Relaxed structures from a DFT study of gaseous CoOF2; name: difluorooxocobalt

They can include metastable forms and fragments. An ion may have rearranged or come apart. Learned potentials proposed many of the starting structures.

The neutral form of CoOF2 (1 Co, 2 F and 1 O atoms, quartet), relaxed in ωB97X-D3(BJ):
4
pbc="F F F"
Co 0.037 -0.065 0.128
O -0.353 0.618 -1.22
F -1.333 0.053 1.145
F 1.649 -0.606 -0.053

The cation of CoOF2 (1 Co, 2 F and 1 O atoms, charge +1, triplet), relaxed in ωB97X-D3(BJ):
4
pbc="F F F"
Co 0.101 -0.117 0.304
O -0.529 0.656 -1.62
F -1.209 0.176 1.303
F 1.637 -0.715 0.013

The anion of CoOF2 (1 Co, 2 F and 1 O atoms, charge -1, quintet), relaxed in ωB97X-D3(BJ):
4
pbc="F F F"
Co -0.026 0.046 -0.088
O -0.438 0.798 -1.501
F -1.15 -0.117 1.361
F 1.615 -0.727 0.228
